Relaxed structures: I41/a CaMoO4(001) on P-31m BaSb2O6(10-12)

2 cells of CaMoO4(001) on 1 of BaSb2O6(10-12), with [100] along [1-210]; the film is strained by +4.2% and +2.0% in the plane and −2.1% along its normal. The learned potential PET-MAD placed the film on the substrate, for up to three pairs of terminations. DFT then relaxed up to 6 Å on each side of the interface, with the rest of the substrate held and the rest of the film rigid, and the same atoms of each slab alone.

The interface (8 Ba, 14 Ca, 14 Mo, 104 O and 16 Sb atoms), relaxed in r2SCAN+rVV10:
156
Lattice="5.3134 0 0 0 10.8561 0 0 0 53.76" pbc="T T F"
O 3.589 7.866 7.435
O 2.026 0.107 7.669
Sb 2.525 9.164 8.219
O 4.271 1.929 8.463
Ba 2.63 5.605 8.714
O 1.647 2.902 9.032
O 1.196 8.096 8.985
Sb 2.659 1.177 9.297
O 3.315 10.125 9.728
O 4.701 4.423 9.991
Sb 5.296 2.485 10.069
O 1.019 0.794 10.371
O 3.656 1.75 10.955
O 1.655 5.806 11.025
Ba 0.086 9.241 11.074
O 4.281 6.736 11.553
Sb 5.306 5.031 11.815
O 0.608 3.155 11.878
O 2.041 8.22 12.526
Sb 2.66 6.333 12.662
O 3.678 4.64 12.91
Ba 2.657 2.208 13.463
O 1.021 5.542 13.475
O 4.292 9.729 13.451
O 1.636 10.632 14.016
Sb 2.657 8.936 14.277
O 3.271 7.041 14.413
O 4.699 1.275 14.954
Sb 0 10.236 15.09
O 1.021 8.541 15.351
O 1.636 2.774 15.892
Ba 0 6.109 15.904
O 3.678 9.443 15.916
O 4.292 3.677 16.456
Sb 0 1.981 16.717
O 0.615 0.086 16.854
O 2.042 5.176 17.395
Sb 2.657 3.281 17.531
O 3.678 1.585 17.792
O 4.292 6.675 18.332
Ba 2.657 10.01 18.345
O 1.021 2.488 18.357
O 1.636 7.578 18.897
Sb 2.657 5.882 19.158
O 3.271 3.987 19.295
O 4.699 9.077 19.835
Sb 0 7.182 19.972
O 1.021 5.486 20.233
Ba 0 3.054 20.785
O 3.678 6.389 20.797
O 1.636 10.576 20.773
O 4.281 0.621 21.318
Sb 5.309 9.788 21.589
O 0.608 7.896 21.726
O 2.066 2.133 22.34
Sb 2.657 0.242 22.413
O 3.688 9.404 22.692
Ba 2.624 6.945 23.223
O 1.007 10.329 23.212
O 4.29 3.556 23.288
O 1.658 4.497 23.916
O 3.278 0.869 24.21
Sb 2.672 2.778 24.155
O 4.591 5.924 24.719
Sb 5.31 4.058 24.919
O 1.002 2.343 25.119
O 1.304 7.941 25.21
Ba 5.274 10.621 25.558
O 3.749 3.214 25.803
Sb 0.17 6.857 26.209
O 0.616 4.93 26.651
O 4.282 8.138 26.889
O 3.366 10.843 27.688
O 0.912 1.429 27.776
O 3.519 5.422 27.876
O 1.208 7.187 27.974
Ca 4.927 3.527 28.521
Mo 2.212 0.763 28.75
Mo 2.367 6.173 28.916
Ca 4.843 8.868 28.939
O 3.06 2.152 29.537
O 1.416 4.866 29.68
O 1.418 10.269 29.672
O 3.174 7.45 29.892
O 0.399 2.063 30.497
O 4.071 4.929 30.515
O 4.048 10.416 30.522
O 0.452 7.459 30.613
Mo 4.904 0.81 31.468
Ca 2.257 3.462 31.455
Mo 4.889 6.186 31.509
Ca 2.219 8.943 31.523
O 3.627 1.584 32.432
O 0.841 0.012 32.451
O 0.835 5.388 32.467
O 3.661 6.959 32.529
O 0.854 2.725 33.3
O 3.621 4.249 33.302
O 0.854 8.153 33.3
O 3.621 9.677 33.302
Ca 2.237 0.772 34.273
Mo 4.895 3.486 34.284
Ca 2.237 6.2 34.273
Mo 4.895 8.914 34.284
O 4.102 2.205 35.242
O 0.38 4.76 35.247
O 4.102 7.633 35.242
O 0.38 10.188 35.247
O 1.444 2.207 36.062
O 3.037 4.761 36.059
O 1.444 7.636 36.062
O 3.037 10.189 36.059
Ca 4.895 0.772 37.032
Mo 2.237 3.487 37.021
Ca 4.895 6.2 37.032
Mo 2.237 8.915 37.021
O 3.508 2.723 38.005
O 0.964 4.25 38.004
O 3.508 8.151 38.005
O 0.964 9.678 38.004
O 3.511 0.011 38.833
O 0.965 1.535 38.836
O 3.511 5.439 38.833
O 0.965 6.963 38.836
Mo 2.238 0.772 39.817
Ca 4.894 3.486 39.806
Mo 2.238 6.2 39.817
Ca 4.894 8.914 39.806
O 3.037 2.046 40.78
O 1.446 4.919 40.776
O 3.037 7.474 40.78
O 1.446 10.347 40.776
O 0.38 2.045 41.612
O 4.1 4.928 41.611
O 0.38 7.473 41.612
O 4.1 10.356 41.611
Mo 4.894 0.774 42.567
Ca 2.234 3.485 42.61
Mo 4.894 6.202 42.567
Ca 2.234 8.913 42.61
O 3.635 1.61 43.518
O 0.838 5.361 43.514
O 3.635 7.038 43.518
O 0.838 10.789 43.514
O 0.888 2.584 44.427
O 3.584 4.385 44.42
O 0.888 8.012 44.427
O 3.584 9.813 44.42
Ca 2.236 0.77 45.224
Ca 2.236 6.198 45.224
Mo 4.888 3.482 45.312
Mo 4.888 8.91 45.312
O 4.016 2.316 46.277
O 0.443 4.651 46.278
O 4.016 7.744 46.277
O 0.443 10.079 46.278

The strained slab of I41/a CaMoO4(001) alone (14 Ca, 14 Mo and 56 O atoms), relaxed in r2SCAN+rVV10:
84
Lattice="5.3134 0 0 0 10.8561 0 0 0 32" pbc="T T F"
O 1.101 1.673 6.765
O 3.393 5.338 6.764
O 1.101 7.101 6.765
O 3.393 10.766 6.764
Mo 2.247 0.791 7.741
Mo 2.247 6.219 7.741
Ca 4.904 3.501 7.814
Ca 4.904 8.929 7.814
O 3.164 2.105 8.616
O 1.336 4.903 8.618
O 3.164 7.534 8.616
O 1.336 10.331 8.618
O 0.45 2.07 9.508
O 4.053 4.934 9.507
O 0.45 7.498 9.508
O 4.053 10.362 9.507
Mo 4.908 0.788 10.424
Ca 2.249 3.502 10.423
Mo 4.908 6.216 10.424
Ca 2.249 8.93 10.423
O 0.843 0.009 11.413
O 3.656 1.563 11.411
O 0.843 5.437 11.413
O 3.656 6.992 11.411
O 0.866 2.738 12.258
O 3.633 4.262 12.26
O 0.866 8.166 12.258
O 3.633 9.69 12.26
Ca 2.249 0.785 13.231
Mo 4.907 3.499 13.242
Ca 2.249 6.213 13.231
Mo 4.907 8.927 13.242
O 4.114 2.218 14.2
O 0.391 4.773 14.205
O 4.114 7.646 14.2
O 0.391 10.201 14.205
O 1.456 2.221 15.02
O 3.048 4.774 15.018
O 1.456 7.649 15.02
O 3.048 10.202 15.018
Ca 4.907 0.785 15.99
Mo 2.248 3.501 15.979
Ca 4.907 6.213 15.99
Mo 2.248 8.928 15.979
O 3.52 2.736 16.963
O 0.975 4.263 16.962
O 3.52 8.164 16.963
O 0.975 9.691 16.962
O 3.523 0.024 17.791
O 0.976 1.548 17.794
O 3.523 5.452 17.791
O 0.976 6.976 17.794
Mo 2.25 0.785 18.775
Ca 4.906 3.499 18.765
Mo 2.25 6.213 18.775
Ca 4.906 8.927 18.765
O 3.048 2.059 19.738
O 1.457 4.933 19.734
O 3.048 7.487 19.738
O 1.457 10.361 19.734
O 0.391 2.058 20.57
O 4.111 4.941 20.569
O 0.391 7.487 20.57
O 4.111 10.369 20.569
Mo 4.905 0.787 21.525
Mo 4.905 6.215 21.525
Ca 2.246 3.498 21.569
Ca 2.246 8.926 21.569
O 3.646 1.624 22.476
O 0.85 5.374 22.473
O 3.646 7.052 22.476
O 0.85 10.802 22.473
O 0.9 2.598 23.386
O 3.595 4.398 23.378
O 0.9 8.026 23.386
O 3.595 9.826 23.378
Ca 2.247 0.783 24.182
Ca 2.247 6.212 24.182
Mo 4.9 3.495 24.27
Mo 4.9 8.923 24.27
O 4.027 2.329 25.236
O 0.454 4.664 25.236
O 4.027 7.757 25.236
O 0.454 10.092 25.236
